Relaxed structures from a DFT study of these cases:
- interstitial Cl in Al8Mo3 (C2/m)
- Cl on Al's site in Al8Mo3 (C2/m)
- off-center Cl on Mo's site in Al8Mo3 (C2/m)

They can include metastable forms and reference structures, such as a clean host or a free molecule. Learned potentials proposed many of the starting structures, and made any amorphous part.

A periodic cell (Al160ClMo60), relaxed in r2SCAN:
221
Lattice="-6.4852 9.0841 9.8463 6.4852 9.0841 -9.8463 -11.8624 9.0841 -9.8419" pbc="T T T"
Mo -6.896 18.168 -16.345
Al -5.036 16.353 -15.178
Al -3.029 14.544 -14.355
Al -7.614 16.354 -14.359
Al -7.614 19.982 -14.359
Mo -1.172 12.726 -13.198
Mo -5.75 14.543 -13.199
Mo -5.757 18.168 -13.204
Al -3.862 12.728 -12.573
Al -8.446 14.544 -12.571
Al -3.869 16.357 -12.581
Al -8.458 18.168 -12.583
Al -8.446 21.792 -12.571
Al -1.994 10.906 -11.615
Al -6.541 12.732 -11.597
Al -1.989 14.544 -11.615
Al -6.573 16.357 -11.615
Al -6.573 19.979 -11.615
Al -4.595 10.903 -10.727
Al -9.173 12.732 -10.711
Al -0.03 12.729 -10.725
Al -4.601 14.545 -10.731
Al -9.191 16.361 -10.73
Al -4.608 18.168 -10.736
Al -9.191 19.976 -10.73
Al -9.173 23.604 -10.711
Mo -2.685 9.084 -9.844
Mo -7.262 10.908 -9.834
Mo 1.89 10.906 -9.844
Mo -2.686 12.723 -9.841
Mo -7.275 14.541 -9.84
Mo -11.86 16.359 -9.834
Mo -2.687 16.356 -9.84
Mo -7.278 18.168 -9.842
Mo -11.86 19.978 -9.834
Mo -7.275 21.795 -9.84
Al -5.351 9.084 -8.955
Al 3.798 9.084 -8.972
Al -9.939 10.902 -8.95
Al -0.773 10.899 -8.956
Al -5.358 12.719 -8.958
Al -0.777 14.541 -8.966
Al -5.374 16.353 -8.964
Al -9.949 18.168 -8.952
Al -5.374 19.984 -8.964
Al -9.939 25.435 -8.95
Al -9.944 14.544 -8.948
Al -9.944 21.792 -8.948
Al -7.967 9.084 -8.07
Al 1.189 9.084 -8.072
Al -12.558 10.9 -8.074
Al -3.392 10.899 -8.077
Al -7.978 12.72 -8.07
Al 1.193 12.711 -8.088
Al -12.552 14.541 -8.061
Al -3.412 14.535 -8.09
Al -7.992 16.352 -8.075
Al -12.55 18.168 -8.053
Al -3.43 18.168 -8.103
Al -7.992 19.984 -8.075
Al -12.552 21.796 -8.061
Al -7.978 23.617 -8.07
Al -12.558 25.436 -8.074
Al -6.094 7.272 -7.114
Al 3.08 7.269 -7.118
Al -10.678 9.084 -7.101
Al -1.508 9.084 -7.105
Al -6.094 10.896 -7.114
Al 3.08 10.899 -7.118
Al -10.678 12.714 -7.106
Al -1.508 12.71 -7.138
Al -6.111 14.529 -7.117
Al -1.523 16.342 -7.127
Al -10.681 16.353 -7.103
Al -6.125 18.168 -7.124
Al -10.681 19.983 -7.103
Al -6.111 21.808 -7.117
Al -10.678 23.622 -7.106
Mo -8.794 7.27 -6.491
Mo 0.377 7.26 -6.487
Mo -4.203 9.084 -6.489
Mo -8.794 10.898 -6.491
Mo 0.377 10.909 -6.487
Mo -13.375 12.714 -6.49
Mo -4.216 12.718 -6.493
Mo -8.798 14.533 -6.485
Mo 0.394 14.524 -6.51
Mo -13.379 16.346 -6.473
Mo -4.235 16.353 -6.49
Mo -8.798 18.168 -6.484
Mo -13.379 19.991 -6.473
Mo -4.235 19.983 -6.49
Mo -8.798 21.804 -6.485
Mo -13.375 23.622 -6.49
Al -2.463 14.458 -5.362
Al -2.622 18.168 -5.385
Al -6.942 5.464 -5.336
Al 2.244 5.46 -5.338
Al -2.345 7.26 -5.333
Al -6.934 9.084 -5.333
Al 2.236 9.084 -5.338
Al -11.521 10.899 -5.331
Al -2.345 10.908 -5.333
Al -6.942 12.705 -5.336
Al 2.244 12.708 -5.338
Al -11.506 14.526 -5.33
Al -6.958 16.339 -5.34
Al -11.506 18.168 -5.322
Al -6.958 19.997 -5.34
Al -11.506 21.81 -5.33
Al -0.35 5.429 -4.503
Al -4.927 7.273 -4.512
Al -9.513 9.084 -4.511
Al -0.342 9.084 -4.512
Al -4.927 10.895 -4.512
Al -9.515 12.708 -4.508
Al -0.35 12.739 -4.503
Al -14.067 14.503 -4.504
Al -4.975 14.519 -4.504
Al -0.458 15.846 -4.505
Al -9.52 16.348 -4.502
Al -14.058 18.168 -4.481
Al -5.041 18.168 -4.48
Al -9.52 19.988 -4.502
Al -14.067 21.834 -4.504
Al -4.975 21.817 -4.504
Mo -7.657 7.272 -3.356
Mo 1.517 7.263 -3.357
Mo -3.064 9.084 -3.36
Mo -7.657 10.897 -3.356
Mo 1.517 10.906 -3.357
Mo -12.236 12.709 -3.352
Mo -7.657 14.526 -3.352
Mo -7.657 18.168 -3.352
Mo 1.527 3.637 -3.346
Mo -3.079 5.459 -3.342
Mo -3.079 12.709 -3.342
Mo 1.527 14.531 -3.346
Mo -12.212 16.337 -3.347
Mo -3.088 16.311 -3.338
Mo -12.212 19.999 -3.347
Mo -3.088 20.025 -3.338
Al -5.777 5.466 -2.728
Al -1.178 7.266 -2.738
Al -5.769 9.084 -2.737
Al -10.355 10.896 -2.734
Al -1.178 10.903 -2.738
Al -5.777 12.702 -2.728
Al -10.347 14.524 -2.726
Al -14.867 16.302 -2.694
Al -5.794 16.327 -2.715
Al -10.347 18.168 -2.723
Al -14.867 20.034 -2.694
Al -5.794 20.009 -2.715
Al -1.216 3.705 -2.571
Al -1.216 14.464 -2.571
Al -1.434 18.168 -2.439
Al -3.924 3.654 -1.763
Al -3.891 7.278 -1.774
Al -8.477 9.084 -1.773
Al 0.7 9.084 -1.774
Al -3.891 10.89 -1.774
Al -8.475 12.709 -1.769
Al -13.026 14.52 -1.751
Al -3.924 14.515 -1.763
Al -8.479 16.346 -1.769
Al -13.038 18.168 -1.769
Al -4.019 18.168 -1.809
Al 0.762 1.818 -1.746
Al 0.723 5.468 -1.748
Al 0.723 12.7 -1.748
Al 0.762 16.35 -1.746
Al -1.93 5.505 -0.85
Al -6.502 7.274 -0.892
Al -1.912 9.084 -0.893
Al -6.502 10.894 -0.892
Al -11.086 12.708 -0.885
Al -1.93 12.663 -0.85
Al -6.516 14.524 -0.878
Al -11.08 16.349 -0.881
Al -15.621 18.168 -0.857
Al -6.532 18.168 -0.876
Al -1.944 1.883 -0.831
Al -1.944 16.285 -0.831
Mo -0.002 3.642 0
Mo -4.583 5.459 0.001
Mo -4.576 9.084 -0.013
Mo -9.172 10.896 0.007
Mo -4.583 12.709 0.001
Mo -9.171 14.529 0.005
Mo -0.002 14.526 0
Mo -13.747 16.344 0.013
Mo -4.595 16.346 0.002
Mo -0.021 18.168 -0.035
Al -2.677 3.654 0.904
Al -2.667 7.292 0.903
Al -7.255 9.084 0.874
Al -2.667 10.876 0.903
Al -7.262 12.711 0.881
Al -11.844 14.533 0.888
Al -2.677 14.514 0.904
Al -7.258 16.354 0.89
Al -5.284 7.258 1.744
Al -5.284 10.911 1.744
Al -9.897 12.717 1.757
Al -5.292 14.541 1.758
Al -9.877 16.354 1.77
Al -3.39 5.437 2.714
Al -8.008 10.91 2.719
Al -3.39 12.731 2.714
Al -7.993 14.542 2.708
Al -3.389 9.084 2.759
Mo -6.048 9.084 3.294
Mo -6.091 12.728 3.336
Mo -10.701 14.534 3.353
Al -4.183 7.176 4.511
Al -4.183 10.992 4.511
Al -8.948 12.794 4.484
Al -6.944 11.407 5.342
Cl -6.69 9.084 5.49
Mo -4.689 9.084 6.501

A periodic cell (Al159ClMo60), relaxed in r2SCAN:
220
Lattice="-6.4852 9.0841 9.8463 6.4852 9.0841 -9.8463 -11.8624 9.0841 -9.8419" pbc="T T T"
Mo -6.892 18.164 -16.324
Al -5.03 16.351 -15.181
Al -3.026 14.536 -14.359
Al -7.613 16.351 -14.36
Al -7.612 19.973 -14.363
Mo -1.174 12.717 -13.198
Mo -5.757 14.538 -13.197
Mo -5.757 18.165 -13.197
Al -3.872 12.721 -12.579
Al -8.459 14.538 -12.578
Al -3.87 16.351 -12.579
Al -8.459 18.164 -12.578
Al -8.45 21.791 -12.585
Al -1.987 10.9 -11.611
Al -6.57 12.722 -11.614
Al -1.984 14.534 -11.611
Al -6.572 16.351 -11.611
Al -6.57 19.981 -11.614
Al -4.606 10.905 -10.731
Al -9.19 12.721 -10.729
Al -0.018 12.713 -10.732
Al -4.605 14.536 -10.732
Al -9.194 16.351 -10.73
Al -4.605 18.167 -10.732
Al -9.19 19.981 -10.729
Al -9.17 23.589 -10.723
Mo -11.826 9.135 -9.805
Mo -2.702 9.087 -9.843
Mo -7.27 10.907 -9.843
Mo 1.886 10.901 -9.844
Mo -2.69 12.718 -9.842
Mo -7.274 14.536 -9.841
Mo -2.686 16.351 -9.841
Mo -7.274 18.167 -9.841
Mo -7.27 21.796 -9.843
Mo -11.826 23.568 -9.805
Al 3.808 9.005 -8.991
Al -5.358 9.085 -8.956
Al -0.775 10.899 -8.959
Al -5.359 12.721 -8.955
Al -9.947 14.534 -8.955
Al -0.769 14.532 -8.96
Al -5.357 16.351 -8.956
Al -9.947 18.169 -8.955
Al -5.359 19.982 -8.955
Al -9.935 25.435 -8.959
Al -9.952 10.908 -8.95
Al -9.952 21.794 -8.95
Al -7.975 9.088 -8.072
Al 1.186 9.082 -8.068
Al -12.575 10.899 -8.076
Al -3.398 10.902 -8.076
Al -7.982 12.719 -8.075
Al 1.2 12.71 -8.084
Al -12.567 14.533 -8.076
Al -3.399 14.535 -8.081
Al -7.983 16.351 -8.077
Al -12.567 18.17 -8.076
Al -3.399 18.168 -8.081
Al -7.982 19.983 -8.075
Al -12.575 21.804 -8.076
Al -7.975 23.614 -8.072
Al -12.526 25.435 -8.046
Al -6.092 7.267 -7.111
Al 3.08 7.267 -7.131
Al -10.677 9.1 -7.126
Al -1.51 9.083 -7.111
Al -6.093 10.903 -7.11
Al 3.089 10.875 -7.144
Al -10.678 12.719 -7.106
Al -1.506 12.712 -7.125
Al -6.091 14.537 -7.108
Al -10.679 16.351 -7.111
Al -1.499 16.351 -7.122
Al -6.091 18.166 -7.108
Al -10.678 19.984 -7.106
Al -6.093 21.8 -7.11
Al -10.677 23.602 -7.126
Mo -8.79 7.267 -6.491
Mo 0.371 7.267 -6.476
Mo -4.205 9.086 -6.486
Mo -8.784 10.906 -6.482
Mo 0.382 10.896 -6.494
Mo -13.379 12.714 -6.488
Mo -4.202 12.722 -6.483
Mo -8.788 14.536 -6.487
Mo 0.389 14.526 -6.498
Mo -13.377 16.351 -6.489
Mo -4.195 16.351 -6.482
Mo -8.788 18.166 -6.487
Mo -13.379 19.988 -6.488
Mo -4.202 19.981 -6.483
Mo -8.784 21.797 -6.482
Mo -13.377 23.623 -6.477
Al -2.355 14.526 -5.357
Al -2.355 18.177 -5.357
Al -6.936 5.451 -5.332
Al 2.238 5.456 -5.339
Al -2.349 7.267 -5.33
Al -6.936 9.083 -5.332
Al 2.238 9.079 -5.339
Al -11.522 10.895 -5.333
Al -2.362 10.897 -5.334
Al -6.936 12.72 -5.332
Al 2.263 12.701 -5.35
Al -11.522 14.535 -5.333
Al -6.937 16.351 -5.328
Al -11.522 18.168 -5.333
Al -6.936 19.983 -5.332
Al -11.522 21.808 -5.333
Al -0.307 12.642 -4.567
Al -0.305 16.351 -4.55
Al -0.343 5.443 -4.506
Al -4.93 7.267 -4.507
Al -9.511 9.083 -4.512
Al -0.343 9.092 -4.506
Al -4.934 10.902 -4.505
Al -9.515 12.718 -4.508
Al -14.095 14.527 -4.514
Al -4.925 14.545 -4.504
Al -9.517 16.351 -4.509
Al -14.095 18.176 -4.514
Al -4.925 18.158 -4.504
Al -9.515 19.984 -4.508
Al -14.098 21.813 -4.516
Al -4.934 21.801 -4.505
Mo 1.518 3.637 -3.359
Mo -3.074 5.445 -3.351
Mo -7.657 7.267 -3.352
Mo 1.513 7.267 -3.354
Mo -3.074 9.09 -3.351
Mo -7.659 10.902 -3.352
Mo 1.518 10.897 -3.359
Mo -12.243 12.714 -3.355
Mo -7.666 14.535 -3.357
Mo 1.527 14.524 -3.372
Mo -12.245 16.351 -3.355
Mo -7.666 18.167 -3.357
Mo -12.243 19.989 -3.355
Mo -3.078 12.733 -3.343
Mo -3.039 16.351 -3.347
Mo -3.078 19.969 -3.343
Al -1.123 14.431 -2.897
Al -1.123 18.271 -2.897
Al -1.186 3.623 -2.715
Al -5.77 5.448 -2.726
Al -1.185 7.267 -2.734
Al -5.77 9.086 -2.726
Al -10.357 10.898 -2.732
Al -1.186 10.911 -2.715
Al -5.78 12.721 -2.726
Al -10.36 14.532 -2.73
Al -14.915 16.351 -2.744
Al -5.788 16.351 -2.708
Al -10.36 18.171 -2.73
Al -14.935 19.995 -2.738
Al -5.78 19.982 -2.726
Al 0.723 1.823 -1.761
Al -3.875 3.628 -1.756
Al 0.703 5.452 -1.768
Al -3.882 7.267 -1.766
Al -8.469 9.084 -1.765
Al 0.703 9.083 -1.768
Al -3.875 10.907 -1.756
Al -8.473 12.718 -1.765
Al 0.723 12.712 -1.761
Al -13.046 14.53 -1.764
Al -3.937 14.552 -1.754
Al -8.482 16.351 -1.766
Al -13.046 18.173 -1.764
Al -3.937 18.151 -1.754
Al 0.888 16.351 -1.737
Cl -1.493 16.351 -1.337
Al -1.918 1.786 -0.876
Al -1.917 5.452 -0.886
Al -6.504 7.267 -0.886
Al -1.917 9.082 -0.886
Al -6.503 10.905 -0.885
Al -11.092 12.714 -0.885
Al -1.918 12.748 -0.876
Al -6.529 14.537 -0.877
Al -11.096 16.351 -0.883
Al -15.655 18.197 -0.877
Al -6.529 18.166 -0.877
Mo -0.002 3.642 -0.006
Mo -4.587 5.451 -0.001
Mo 0 7.267 0
Mo -4.587 9.083 -0.001
Mo -9.175 10.9 0.005
Mo -0.002 10.893 -0.006
Mo -4.599 12.717 0.002
Mo -9.187 14.531 0.003
Mo -13.757 16.351 0.001
Mo -4.693 16.351 0.032
Al -2.667 3.63 0.881
Al -2.668 7.267 0.886
Al -7.254 9.086 0.886
Al -2.667 10.905 0.881
Al -7.261 12.719 0.887
Al -11.844 14.534 0.89
Al -2.677 14.613 0.856
Al -7.266 16.351 0.893
Al -5.284 7.267 1.768
Al -5.285 10.908 1.762
Al -9.883 12.717 1.77
Al -5.299 14.537 1.779
Al -9.875 16.351 1.774
Al -3.4 5.446 2.725
Al -3.4 9.088 2.725
Al -7.991 10.907 2.721
Al -3.396 12.743 2.702
Al -7.996 14.535 2.736
Mo -6.096 9.093 3.349
Mo -6.103 12.722 3.352
Mo -10.69 14.533 3.36
Al -4.223 7.267 4.503
Al -4.222 10.918 4.496
Al -8.848 12.721 4.512
Al -6.792 10.977 5.28
Mo -4.959 9.095 6.474

A periodic cell (Al159ClMo60), relaxed in r2SCAN:
220
Lattice="-6.4852 9.0841 9.8463 6.4852 9.0841 -9.8463 -11.8624 9.0841 -9.8419" pbc="T T T"
Mo -6.893 18.171 -16.332
Al -5.038 16.351 -15.181
Al -3.028 14.531 -14.358
Al -7.616 16.351 -14.356
Al -7.616 19.989 -14.355
Mo -1.176 12.711 -13.209
Mo -5.761 14.535 -13.2
Mo -5.761 18.168 -13.2
Al -3.871 12.717 -12.577
Al -8.459 14.535 -12.579
Al -3.87 16.351 -12.588
Al -8.459 18.168 -12.579
Al -8.458 21.797 -12.563
Al -1.979 10.902 -11.611
Al -6.57 12.719 -11.611
Al -1.979 14.535 -11.621
Al -6.571 16.351 -11.613
Al -6.57 19.984 -11.611
Al -4.603 10.902 -10.731
Al -9.194 12.721 -10.728
Al -0.008 12.715 -10.745
Al -4.604 14.536 -10.736
Al -9.196 16.351 -10.735
Al -4.604 18.167 -10.736
Al -9.194 19.981 -10.728
Al -9.191 23.616 -10.72
Mo -11.863 9.085 -9.837
Mo -2.687 9.087 -9.843
Mo -7.276 10.903 -9.843
Mo 1.898 10.888 -9.842
Mo -2.695 12.719 -9.85
Mo -7.275 14.536 -9.846
Mo -11.853 16.351 -9.849
Mo -2.662 16.351 -9.831
Mo -7.275 18.167 -9.846
Mo -7.276 21.799 -9.843
Mo -11.863 23.618 -9.837
Al -5.354 9.086 -8.954
Al 3.81 9.088 -8.953
Al -9.946 10.905 -8.952
Al -0.764 10.92 -8.956
Al -5.36 12.718 -8.959
Al -9.948 14.537 -8.958
Al -0.779 14.529 -8.975
Al -5.365 16.351 -8.96
Al -9.948 18.166 -8.958
Al -5.36 19.985 -8.959
Al -9.946 21.798 -8.952
Al -9.944 25.435 -8.948
Al -7.977 9.086 -8.073
Al 1.194 9.094 -8.075
Al -12.573 10.904 -8.078
Al -3.387 10.906 -8.076
Al -7.982 12.72 -8.077
Al 1.201 12.768 -8.104
Al -12.573 14.536 -8.084
Al -3.415 14.53 -8.086
Al -7.986 16.351 -8.079
Al -12.573 18.166 -8.084
Al -3.415 18.173 -8.086
Al -7.982 19.982 -8.077
Al -12.573 21.798 -8.078
Al -7.977 23.617 -8.073
Al -12.57 25.435 -8.071
Al -6.088 7.267 -7.111
Al 3.081 7.267 -7.114
Al -10.679 9.086 -7.11
Al -1.498 9.093 -7.114
Al -6.091 10.903 -7.112
Al 3.079 10.918 -7.117
Al -10.68 12.721 -7.112
Al -1.499 12.74 -7.106
Al -6.099 14.533 -7.114
Al -10.684 16.351 -7.12
Al -1.597 16.351 -7.094
Al -6.099 18.17 -7.114
Al -10.68 19.982 -7.112
Al -6.091 21.799 -7.112
Al -10.679 23.616 -7.11
Mo -8.79 7.267 -6.491
Mo 0.387 7.267 -6.492
Mo -4.199 9.088 -6.496
Mo -8.79 10.903 -6.49
Mo 0.388 10.933 -6.49
Mo -13.368 12.719 -6.482
Mo -4.205 12.721 -6.489
Mo -8.794 14.536 -6.489
Mo 0.377 14.58 -6.461
Mo -13.406 16.351 -6.501
Mo -4.223 16.351 -6.49
Mo -8.794 18.166 -6.489
Mo -13.368 19.984 -6.482
Mo -4.205 19.981 -6.489
Mo -8.79 21.799 -6.49
Mo -13.378 23.615 -6.485
Al -6.934 5.449 -5.335
Al 2.241 5.444 -5.338
Al -2.342 7.267 -5.341
Al -6.934 9.085 -5.335
Al 2.241 9.091 -5.338
Al -11.523 10.903 -5.333
Al -2.347 10.911 -5.338
Al -6.939 12.72 -5.335
Al 2.228 12.726 -5.327
Al -11.52 14.538 -5.335
Al -2.357 14.53 -5.319
Al -6.942 16.351 -5.333
Al -11.52 18.165 -5.335
Al -2.357 18.173 -5.319
Al -6.939 19.983 -5.335
Al -11.523 21.799 -5.333
Al -0.34 5.444 -4.517
Al -4.922 7.267 -4.515
Al -9.513 9.087 -4.512
Al -0.34 9.091 -4.517
Al -4.925 10.905 -4.516
Al -9.513 12.718 -4.508
Al -0.346 12.715 -4.479
Al -14.085 14.52 -4.492
Al -4.934 14.539 -4.509
Al -9.517 16.351 -4.51
Al -0.349 16.351 -4.468
Al -14.085 18.183 -4.492
Al -4.934 18.164 -4.509
Al -9.513 19.985 -4.508
Al -14.101 21.798 -4.508
Al -4.925 21.797 -4.516
Mo 1.514 3.629 -3.357
Mo -3.064 5.448 -3.379
Mo -7.665 7.267 -3.369
Mo 1.516 7.267 -3.362
Mo -3.064 9.087 -3.379
Mo -7.662 10.907 -3.363
Mo 1.514 10.906 -3.357
Mo -12.247 12.721 -3.352
Mo -3.07 12.729 -3.36
Mo -7.662 14.536 -3.353
Mo -12.244 16.351 -3.352
Mo -3.071 16.351 -3.35
Mo -7.662 18.166 -3.353
Mo -12.247 19.982 -3.352
Mo -3.07 19.974 -3.36
Mo 1.513 14.534 -3.336
Al -1.187 3.635 -2.732
Al -5.76 5.442 -2.74
Al -1.183 7.267 -2.745
Al -5.76 9.092 -2.74
Al -10.356 10.901 -2.731
Al -1.187 10.899 -2.732
Al -5.773 12.725 -2.736
Al -10.355 14.535 -2.729
Al -1.186 14.533 -2.711
Al -14.932 16.351 -2.701
Al -5.774 16.351 -2.724
Al -10.355 18.168 -2.729
Al -1.186 18.17 -2.711
Al -14.943 19.99 -2.717
Al -5.773 19.978 -2.736
Al 0.702 1.819 -1.76
Al -3.877 3.615 -1.786
Al 0.699 5.451 -1.775
Al -3.87 7.267 -1.771
Al -8.464 9.084 -1.775
Al 0.699 9.084 -1.775
Al -3.877 10.919 -1.786
Al -8.465 12.717 -1.764
Al 0.702 12.715 -1.76
Al -13.047 14.533 -1.756
Al -3.886 14.535 -1.761
Al -8.464 16.351 -1.759
Al -13.047 18.169 -1.756
Al -3.886 18.167 -1.761
Al 0.703 16.351 -1.75
Al -1.921 1.817 -0.881
Al -1.92 5.448 -0.905
Al -6.477 7.267 -0.926
Al -1.92 9.086 -0.905
Al -6.494 10.904 -0.899
Al -11.089 12.716 -0.885
Al -1.921 12.717 -0.881
Al -6.503 14.53 -0.879
Al -11.088 16.351 -0.881
Al -1.923 16.351 -0.876
Al -15.677 18.171 -0.873
Al -6.503 18.173 -0.879
Mo -4.555 5.393 -0.12
Mo -4.555 9.141 -0.12
Mo 0.002 3.633 -0.004
Mo -9.18 10.899 -0.003
Mo 0.002 10.902 -0.004
Mo -4.587 12.73 0.005
Mo -9.173 14.532 0.004
Mo -13.76 16.351 0.005
Mo -4.588 16.351 0.006
Al -2.68 3.644 0.878
Al -2.69 7.267 0.853
Al -7.265 9.089 0.871
Al -2.68 10.89 0.878
Al -7.25 12.698 0.89
Al -11.839 14.532 0.893
Al -2.675 14.531 0.893
Al -7.252 16.351 0.891
Al -5.285 10.851 1.742
Al -9.872 12.712 1.77
Al -5.291 14.525 1.771
Al -9.872 16.351 1.77
Cl -5.364 7.267 1.927
Al -7.984 10.879 2.741
Al -3.406 12.701 2.729
Al -7.983 14.525 2.732
Al -3.394 5.444 2.762
Al -3.394 9.091 2.762
Mo -6.108 9.039 3.386
Mo -6.097 12.685 3.356
Mo -10.684 14.531 3.351
Al -4.257 10.893 4.52
Al -8.833 12.708 4.508
Al -4.189 7.267 4.619
Al -6.831 10.904 5.367
Mo -4.972 9.084 6.51

A periodic cell (Al159ClMo60), relaxed in r2SCAN:
220
Lattice="-6.4852 9.0841 9.8463 6.4852 9.0841 -9.8463 -11.8624 9.0841 -9.8419" pbc="T T T"
Mo -6.9 18.173 -16.336
Al -5.042 16.351 -15.183
Al -3.031 14.536 -14.368
Al -7.621 16.351 -14.359
Al -7.617 19.988 -14.354
Mo -1.169 12.707 -13.217
Mo -5.767 14.529 -13.213
Mo -5.767 18.173 -13.213
Al -3.874 12.711 -12.593
Al -8.461 14.532 -12.582
Al -3.874 16.351 -12.581
Al -8.461 18.17 -12.582
Al -8.455 21.802 -12.566
Al -1.992 14.525 -11.66
Al -1.987 10.902 -11.617
Al -6.574 12.719 -11.616
Al -6.58 16.351 -11.629
Al -6.574 19.984 -11.616
Al -4.614 14.535 -10.763
Al -4.614 18.168 -10.763
Al -4.602 10.906 -10.734
Al -9.192 12.723 -10.728
Al -0.025 12.729 -10.737
Al -9.195 16.351 -10.736
Al -9.192 19.98 -10.728
Al -9.189 23.613 -10.715
Mo -2.722 16.351 -9.964
Mo -2.69 12.721 -9.86
Mo -2.688 9.087 -9.842
Mo 6.479 9.09 -9.839
Mo -7.274 10.907 -9.84
Mo 1.893 10.911 -9.839
Mo -11.862 12.724 -9.838
Mo -7.277 14.537 -9.846
Mo -7.277 18.166 -9.846
Mo -11.862 19.979 -9.838
Mo -7.274 21.796 -9.84
Al -5.353 9.09 -8.954
Al 3.81 9.09 -8.951
Al -0.771 10.911 -8.962
Al -5.362 12.723 -8.965
Al -9.944 14.538 -8.955
Al -0.802 14.572 -9.003
Al -5.363 16.351 -8.981
Al -9.944 18.165 -8.955
Al -5.362 19.98 -8.965
Al -9.945 10.908 -8.949
Al -9.945 21.794 -8.949
Al -9.945 25.435 -8.945
Al -7.975 9.088 -8.073
Al 1.191 9.093 -8.072
Al -12.57 10.909 -8.068
Al -3.389 10.912 -8.078
Al -7.978 12.724 -8.075
Al 1.175 12.756 -8.075
Al -12.559 14.538 -8.069
Al -3.457 14.565 -8.15
Al -7.981 16.351 -8.082
Al -3.457 18.137 -8.15
Al -12.559 18.165 -8.069
Al -7.978 19.979 -8.075
Al -12.57 21.794 -8.068
Al -7.975 23.615 -8.073
Al -12.568 25.435 -8.066
Al -6.09 7.267 -7.115
Al 3.076 7.267 -7.113
Al -10.682 9.088 -7.11
Al -1.507 9.091 -7.115
Al -6.087 10.91 -7.111
Al 3.072 10.914 -7.116
Al -10.678 12.724 -7.108
Al -1.513 12.745 -7.143
Al -6.085 14.55 -7.107
Al -10.675 16.351 -7.106
Al -6.085 18.152 -7.107
Al -10.678 19.979 -7.108
Al -6.087 21.792 -7.111
Al -10.682 23.615 -7.11
Cl -1.369 16.351 -6.851
Mo -8.791 7.267 -6.495
Mo 0.38 7.267 -6.492
Mo -4.199 9.093 -6.494
Mo -8.789 10.908 -6.491
Mo 0.376 10.925 -6.491
Mo -13.384 12.727 -6.484
Mo -4.178 12.755 -6.492
Mo -8.784 14.539 -6.488
Mo 0.35 14.593 -6.476
Mo -13.39 16.351 -6.481
Mo -8.784 18.163 -6.488
Mo -4.178 19.947 -6.492
Mo -13.384 19.976 -6.484
Mo -8.789 21.795 -6.491
Mo -13.385 23.614 -6.489
Mo -4.186 16.351 -6.422
Al -6.931 5.445 -5.343
Al 2.238 5.445 -5.338
Al -2.344 7.267 -5.34
Al -6.931 9.09 -5.343
Al 2.238 9.089 -5.338
Al -11.524 10.906 -5.336
Al -2.34 10.916 -5.336
Al -6.938 12.724 -5.335
Al 2.245 12.722 -5.319
Al -11.522 14.539 -5.327
Al -6.927 16.351 -5.329
Al -11.522 18.164 -5.327
Al -6.938 19.979 -5.335
Al -11.524 21.796 -5.336
Al -2.355 14.452 -5.24
Al -2.355 18.251 -5.24
Al -0.342 5.446 -4.514
Al -4.925 7.267 -4.519
Al -9.516 9.082 -4.521
Al -0.342 9.089 -4.514
Al -4.922 10.91 -4.513
Al -9.513 12.726 -4.511
Al -0.329 12.717 -4.498
Al -14.095 14.533 -4.494
Al -4.94 14.509 -4.495
Al -9.51 16.351 -4.506
Al -14.095 18.17 -4.494
Al -4.94 18.194 -4.495
Al -9.513 19.977 -4.511
Al -14.102 21.799 -4.508
Al -4.922 21.793 -4.513
Al -0.303 16.351 -4.363
Mo 1.514 3.626 -3.357
Mo -3.068 5.446 -3.361
Mo -7.653 7.267 -3.382
Mo 1.514 7.267 -3.359
Mo -3.068 9.088 -3.361
Mo -7.654 10.911 -3.37
Mo 1.514 10.908 -3.357
Mo -12.247 12.723 -3.353
Mo -7.65 14.537 -3.353
Mo -3.065 16.351 -3.374
Mo -7.65 18.166 -3.353
Mo -12.247 19.98 -3.353
Mo -3.075 12.709 -3.335
Mo 1.514 14.539 -3.339
Mo -12.246 16.351 -3.347
Mo -3.075 19.993 -3.335
Al -1.181 3.635 -2.728
Al -5.772 5.45 -2.748
Al -1.183 7.267 -2.741
Al -5.772 9.085 -2.748
Al -10.36 10.907 -2.747
Al -1.181 10.899 -2.728
Al -5.773 12.71 -2.716
Al -10.355 14.536 -2.726
Al -1.184 14.511 -2.679
Al -14.934 16.351 -2.701
Al -5.776 16.351 -2.72
Al -10.355 18.166 -2.726
Al -1.184 18.192 -2.679
Al -14.941 19.985 -2.72
Al -5.773 19.993 -2.716
Al 0.71 1.824 -1.752
Al -3.889 3.641 -1.764
Al 0.701 5.452 -1.772
Al -3.89 7.267 -1.787
Al -8.478 9.094 -1.813
Al 0.701 9.083 -1.772
Al -3.889 10.893 -1.764
Al -8.472 12.717 -1.771
Al 0.71 12.71 -1.752
Al -13.048 14.532 -1.754
Al -3.881 14.532 -1.756
Al -8.473 16.351 -1.764
Al -13.048 18.17 -1.754
Al -3.881 18.17 -1.756
Al 0.72 16.351 -1.729
Al -1.922 1.835 -0.868
Al -1.917 5.451 -0.893
Al -6.514 7.267 -0.906
Al -1.917 9.083 -0.893
Al -6.51 10.89 -0.891
Al -11.087 12.713 -0.887
Al -1.922 12.7 -0.868
Al -6.506 14.532 -0.88
Al -11.088 16.351 -0.879
Al -1.923 16.351 -0.873
Al -15.674 18.173 -0.869
Al -6.506 18.171 -0.88
Mo -4.583 5.457 -0.018
Mo 0 7.267 0.001
Mo -4.583 9.077 -0.018
Mo -9.176 10.897 -0.013
Mo -4.592 12.707 0.007
Mo -9.173 14.532 0.004
Mo -0.006 14.529 0.008
Mo -13.76 16.351 0.006
Mo -4.592 16.351 0.004
Al -7.287 9.046 0.843
Al -2.678 3.647 0.891
Al -2.648 7.267 0.877
Al -2.678 10.887 0.891
Al -7.257 12.708 0.885
Al -11.838 14.529 0.892
Al -2.676 14.529 0.895
Al -7.257 16.351 0.892
Al -5.182 7.267 1.741
Al -5.31 10.862 1.771
Al -9.874 12.707 1.768
Al -5.294 14.526 1.774
Al -9.875 16.351 1.771
Al -3.4 5.444 2.739
Al -3.4 9.09 2.739
Al -7.999 10.874 2.704
Al -3.414 12.705 2.731
Al -7.992 14.528 2.731
Mo -6.135 9.026 3.37
Mo -6.11 12.694 3.355
Mo -10.685 14.526 3.353
Al -4.24 10.897 4.527
Al -8.825 12.703 4.51
Al -4.213 7.267 4.553
Al -6.814 10.902 5.348
Mo -4.971 9.079 6.507
